Relaxed surfaces of PtPd5Si (P4/mmm)

Miller indices refer to the conventional cell with roughly a = 3.9 Å, c = 6.8 Å. A slab's termination, or an adsorbate's site, needn't be the most stable one. Unless it was free, the lattice is the bulk crystal's, which may come from another functional.

A (001) slab (20 Pd, 4 Pt and 4 Si atoms), relaxed in r2SCAN with the first 10 atoms held:
28
Lattice="5.5392 0 0 0 5.5392 0 0 0 26.0261" pbc="T T F"
Pt 0 0 11.997
Pd 2.77 0 11.997
Pd 0 2.77 11.997
Pt 2.77 2.77 11.997
Pd 1.385 1.385 14.029
Pd 4.154 1.385 14.029
Pd 1.385 4.154 14.029
Pd 4.154 4.154 14.029
Si 2.77 0 15.441
Si 0 2.77 15.441
Pd 0.991 0.991 7.261
Pd 3.761 1.779 7.261
Pd 1.779 3.761 7.261
Pd 4.548 4.548 7.261
Si 2.77 0 8.526
Si 0 2.77 8.526
Pd 4.233 1.306 9.962
Pd 1.463 1.463 9.962
Pd 4.076 4.076 9.962
Pd 1.306 4.233 9.962
Pd 1.386 1.386 16.857
Pd 4.155 1.384 16.857
Pd 1.384 4.155 16.857
Pd 4.153 4.153 16.857
Pt 0 0 18.798
Pt 2.77 2.77 18.798
Pd 2.77 0 18.931
Pd 0 2.77 18.931

A (112) slab (25 Pd, 5 Pt and 5 Si atoms), relaxed in r2SCAN:
35
Lattice="5.5392 0 0 0 8.84 0 0 0 23.3024" pbc="T T F"
Pd 1.373 2.903 7.189
Pd 4.166 2.903 7.189
Si 0 0.954 7.378
Pt 0 5.314 7.397
Pd 2.77 5.325 7.363
Pd 1.36 7.781 7.506
Pd 4.179 7.781 7.506
Pd 1.394 1.156 9.29
Pd 4.146 1.156 9.29
Si 2.77 8.023 9.439
Pd 0 3.609 9.547
Pt 2.77 3.613 9.509
Pd 1.393 6.066 9.705
Pd 4.146 6.066 9.705
Pd 1.39 8.286 11.434
Pd 4.149 8.286 11.434
Pt 0 1.898 11.651
Pd 2.77 1.898 11.651
Si 0 6.318 11.651
Pd 1.39 4.35 11.868
Pd 4.149 4.35 11.868
Pd 1.393 6.57 13.597
Pd 4.146 6.57 13.597
Pd 0 0.187 13.755
Pt 2.77 0.183 13.793
Si 2.77 4.613 13.863
Pd 1.394 2.64 14.013
Pd 4.146 2.64 14.013
Pd 1.36 4.855 15.796
Pd 4.179 4.855 15.796
Si 0 2.842 15.925
Pt 0 7.322 15.906
Pd 2.77 7.311 15.939
Pd 1.373 0.893 16.113
Pd 4.166 0.893 16.113

A (101) slab (40 Pd, 8 Pt and 8 Si atoms), relaxed in r2SCAN:
56
Lattice="3.9168 0 0 0 15.8497 0 0 0 27.9" pbc="T T F"
Pd 1.958 14.815 7.313
Pd 1.958 12.109 7.914
Pd 1.958 4.295 7.964
Pd 0 0.759 8.209
Pd 0 8.671 8.21
Si 1.958 2.028 8.778
Si 1.958 9.908 8.79
Pt 0 5.951 8.909
Pt 0 13.861 8.851
Pd 0 3.221 9.515
Pd 0 11.126 9.531
Pd 1.958 7.671 9.804
Pd 1.958 15.674 9.889
Pd 1.958 5.005 10.603
Pd 1.958 12.934 10.551
Pd 1.958 2.283 11.228
Pd 1.958 10.184 11.212
Pd 0 6.797 11.579
Pd 0 14.704 11.584
Si 1.958 8.01 12.231
Pt 0 11.966 12.231
Si 1.958 0.09 12.261
Pt 0 4.044 12.251
Pd 0 1.334 12.936
Pd 0 9.254 12.927
Pd 1.958 5.814 13.275
Pd 1.958 13.727 13.256
Pd 1.958 11.003 13.947
Pd 1.958 3.093 13.953
Pd 1.958 0.368 14.644
Pd 1.958 8.281 14.625
Pd 0 4.841 14.973
Pd 0 12.761 14.964
Pt 0 10.051 15.649
Si 1.958 14.005 15.639
Pt 0 2.129 15.669
Si 1.958 6.085 15.669
Pd 0 7.298 16.321
Pd 0 15.24 16.316
Pd 1.958 3.911 16.688
Pd 1.958 11.812 16.672
Pd 1.958 1.161 17.349
Pd 1.958 9.09 17.297
Pd 1.958 14.271 18.011
Pd 1.958 6.424 18.096
Pd 0 2.969 18.369
Pd 0 10.874 18.385
Pt 0 0.234 19.049
Pt 0 8.144 18.991
Si 1.958 4.187 19.11
Si 1.958 12.067 19.122
Pd 0 5.424 19.69
Pd 0 13.336 19.691
Pd 1.958 9.801 19.936
Pd 1.958 1.987 19.986
Pd 1.958 15.13 20.587

A (100) slab (20 Pd, 4 Pt and 4 Si atoms), relaxed in r2SCAN with the first 14 atoms held:
28
Lattice="3.9168 0 0 0 6.8892 0 0 0 27.9889" pbc="T T F"
Pd 1.958 0 11.057
Pd 0 2.032 11.057
Si 1.958 3.445 11.057
Pd 0 4.857 11.057
Pt 0 0 13.015
Pd 1.958 2.032 13.015
Pd 1.958 4.857 13.015
Pd 1.958 0 14.974
Pd 0 2.032 14.974
Si 1.958 3.445 14.974
Pd 0 4.857 14.974
Pt 0 0 16.932
Pd 1.958 2.032 16.932
Pd 1.958 4.857 16.932
Pd 1.958 0 7.181
Pd 0 2.054 7.183
Si 1.958 3.445 7.168
Pd 0 4.835 7.183
Pt 0 0 9.081
Pd 1.958 2.022 9.107
Pd 1.958 4.867 9.107
Pd 1.958 0 18.814
Pd 0 2.062 18.889
Pd 0 4.827 18.889
Si 1.958 3.445 18.967
Pt 0 0 20.69
Pd 1.958 1.943 20.821
Pd 1.958 4.946 20.821

A (111) slab (40 Pd, 8 Pt and 8 Si atoms), relaxed in r2SCAN:
56
Lattice="5.5392 0 0 0 14.8503 0 0 0 24.5589" pbc="T T F"
Si 0 1.953 7.392
Pd 1.381 0.198 7.948
Pd 4.158 0.198 7.948
Pd 1.413 7.7 8.043
Pd 4.126 7.7 8.043
Pd 0 5.355 8.481
Pt 2.77 5.386 8.536
Pt 0 12.694 8.519
Pd 2.77 12.692 8.46
Pd 1.405 3.001 8.857
Pd 4.134 3.001 8.857
Pd 1.392 10.369 8.907
Pd 4.147 10.369 8.907
Si 2.77 1.12 9.681
Si 0 8.584 9.689
Pd 1.403 14.136 10.509
Pd 4.136 14.136 10.509
Pd 1.365 6.728 10.563
Pd 4.174 6.728 10.563
Pt 0 4.32 10.998
Pd 2.77 4.326 11.037
Pd 0 11.735 11.035
Pt 2.77 11.723 10.979
Pd 1.383 1.938 11.457
Pd 4.156 1.938 11.457
Pd 1.385 9.356 11.503
Pd 4.154 9.356 11.503
Si 0 0.093 12.253
Si 2.77 7.526 12.306
Pd 1.387 5.681 13.102
Pd 4.153 5.681 13.102
Pd 1.384 13.112 13.056
Pd 4.155 13.112 13.056
Pd 0 3.293 13.522
Pd 2.77 10.734 13.524
Pt 2.77 3.298 13.561
Pt 0 10.746 13.58
Pd 1.404 0.89 13.996
Pd 4.135 0.89 13.996
Pd 1.367 8.333 14.05
Pd 4.173 8.333 14.05
Si 0 6.498 14.878
Si 2.77 13.885 14.87
Pd 1.364 4.617 15.702
Pd 4.175 4.617 15.702
Pd 1.377 12.1 15.652
Pd 4.162 12.1 15.652
Pt 0 2.232 16.023
Pt 2.77 9.775 16.04
Pd 2.77 2.264 16.078
Pd 0 9.777 16.099
Pd 1.357 14.769 16.516
Pd 4.183 14.769 16.516
Pd 1.389 7.421 16.611
Pd 4.15 7.421 16.611
Si 2.77 5.666 17.167

A (113) slab (60 Pd, 12 Pt and 12 Si atoms), relaxed in r2SCAN:
84
Lattice="5.5392 0 0 0 21.5869 0 0 0 24.8867" pbc="T T F"
Pd 2.77 21.567 7.248
Pt 0 0.078 7.297
Pd 1.37 2.388 7.856
Pd 4.169 2.388 7.856
Pd 1.399 13.273 7.856
Pd 4.14 13.273 7.856
Si 0 4.346 8.11
Si 2.77 15.227 8.078
Pd 1.379 6.259 8.289
Pd 4.16 6.259 8.289
Pd 1.39 17.12 8.253
Pd 4.15 17.12 8.253
Pd 0 19.475 8.83
Pt 2.77 19.451 8.835
Pt 0 8.56 8.968
Pd 2.77 8.566 8.951
Pd 1.371 10.933 9.492
Pd 4.168 10.933 9.492
Pd 1.398 0.227 9.647
Pd 4.142 0.227 9.647
Si 0 12.93 9.738
Si 2.77 2.204 9.803
Pd 1.393 4.165 10.037
Pd 4.146 4.165 10.037
Pd 1.371 14.97 9.996
Pd 4.169 14.97 9.996
Pt 0 17.342 10.637
Pt 2.77 6.524 10.731
Pd 2.77 17.337 10.663
Pd 0 6.512 10.753
Pd 1.38 19.682 11.348
Pd 4.159 19.682 11.348
Pd 1.382 8.883 11.393
Pd 4.157 8.883 11.393
Si 2.77 10.836 11.473
Si 0 0.076 11.596
Pd 1.386 12.803 11.689
Pd 4.153 12.803 11.689
Pd 1.385 2.052 11.793
Pd 4.154 2.052 11.793
Pd 0 15.176 12.416
Pt 2.77 15.18 12.415
Pt 0 4.408 12.472
Pd 2.77 4.412 12.47
Pd 1.384 17.536 13.094
Pd 4.155 17.536 13.094
Pd 1.383 6.785 13.198
Pd 4.156 6.785 13.198
Si 2.77 19.512 13.29
Si 0 8.752 13.414
Pd 1.387 10.705 13.493
Pd 4.152 10.705 13.493
Pd 1.389 21.493 13.539
Pd 4.15 21.493 13.539
Pd 2.77 13.076 14.134
Pd 0 2.251 14.224
Pt 0 13.064 14.156
Pt 2.77 2.246 14.25
Pd 1.376 15.423 14.849
Pd 4.163 15.423 14.849
Pd 1.399 4.618 14.891
Pd 4.14 4.618 14.891
Si 2.77 6.658 15.149
Si 0 17.384 15.084
Pd 1.372 19.361 15.24
Pd 4.167 19.361 15.24
Pd 1.398 8.655 15.395
Pd 4.141 8.655 15.395
Pd 0 11.022 15.935
Pt 2.77 11.028 15.918
Pt 0 0.137 16.052
Pd 2.77 0.113 16.057
Pd 1.38 2.468 16.634
Pd 4.159 2.468 16.634
Pd 1.391 13.329 16.598
Pd 4.149 13.329 16.598
Si 0 4.361 16.808
Si 2.77 15.242 16.776
Pd 1.371 6.315 17.03
Pd 4.168 6.315 17.03
Pd 1.4 17.2 17.031
Pd 4.14 17.2 17.031
Pt 2.77 19.51 17.589
Pd 0 19.608 17.639

A (201) slab (30 Pd, 6 Pt and 6 Si atoms), relaxed in r2SCAN with the first 16 atoms held:
42
Lattice="3.9168 0 0 0 14.3244 0 0 0 25.5827" pbc="T T F"
Pd 0 0.348 10.908
Pd 1.958 7.511 10.908
Si 1.958 1.707 11.294
Pd 0 3.065 11.68
Pd 1.958 10.227 11.68
Pd 1.958 5.02 12.236
Pt 0 12.182 12.236
Pd 0 6.975 12.791
Pd 1.958 14.137 12.791
Si 1.958 8.334 13.178
Pd 1.958 2.53 13.564
Pd 0 9.692 13.564
Pt 0 4.485 14.119
Pd 1.958 11.647 14.119
Pd 1.958 6.44 14.675
Pd 0 13.602 14.675
Pd 0 1.391 7.261
Si 1.958 2.727 7.596
Pd 0 4.083 7.964
Pd 1.958 11.388 8.012
Pd 1.958 6.071 8.506
Pt 0 13.224 8.524
Pd 1.958 0.782 9.021
Pd 0 8.042 9.037
Si 1.958 9.396 9.348
Pd 1.958 3.596 9.816
Pd 0 10.723 9.792
Pt 0 5.562 10.337
Pd 1.958 12.707 10.402
Si 1.958 0.619 15.123
Pd 0 1.957 15.43
Pd 1.958 9.16 15.425
Pd 1.958 3.976 15.902
Pt 0 11.165 16.024
Pd 0 5.98 16.567
Pd 1.958 13.086 16.567
Si 1.958 7.296 17.005
Pd 1.958 1.58 17.334
Pd 0 8.66 17.283
Pt 0 3.462 17.709
Pd 1.958 10.583 17.748
Pd 1.958 5.261 18.308

A (102) slab (40 Pd, 8 Pt and 8 Si atoms), relaxed in r2SCAN:
56
Lattice="3.9168 0 0 0 20.8641 0 0 0 24.6266" pbc="T T F"
Pt 0 20.786 7.348
Pd 0 2.744 7.49
Pd 0 13.288 7.501
Pd 1.958 16.574 8.24
Pd 1.958 6.094 8.259
Si 1.958 3.738 8.416
Si 1.958 14.212 8.438
Pd 1.958 19.38 8.435
Pd 1.958 8.865 8.529
Pd 1.958 1.312 8.683
Pd 1.958 11.733 8.677
Pd 0 4.666 9.493
Pd 0 15.161 9.503
Pt 0 17.946 9.61
Pt 0 7.461 9.707
Pd 0 10.219 9.949
Pd 0 20.742 10.034
Pd 1.958 3.227 10.801
Pd 1.958 13.66 10.769
Pd 1.958 6.031 11.029
Si 1.958 11.218 10.974
Pd 1.958 16.473 11.013
Si 1.958 0.832 11.05
Pd 1.958 8.808 11.293
Pd 1.958 19.255 11.254
Pd 0 12.173 12.014
Pd 0 1.756 12.113
Pt 0 4.569 12.315
Pt 0 14.962 12.311
Pd 0 17.775 12.513
Pd 0 7.359 12.612
Pd 1.958 10.724 13.334
Pd 1.958 0.277 13.373
Pd 1.958 3.059 13.613
Pd 1.958 13.5 13.597
Si 1.958 18.699 13.576
Si 1.958 8.314 13.653
Pd 1.958 16.304 13.826
Pd 1.958 5.872 13.857
Pd 0 19.654 14.593
Pd 0 9.312 14.678
Pt 0 12.07 14.919
Pt 0 1.585 15.017
Pd 0 4.37 15.124
Pd 0 14.865 15.134
Pd 1.958 7.798 15.95
Pd 1.958 18.22 15.944
Pd 1.958 10.666 16.098
Pd 1.958 0.151 16.192
Si 1.958 5.319 16.188
Si 1.958 15.793 16.21
Pd 1.958 2.957 16.386
Pd 1.958 13.437 16.368
Pd 0 6.244 17.126
Pd 0 16.788 17.136
Pt 0 19.61 17.279
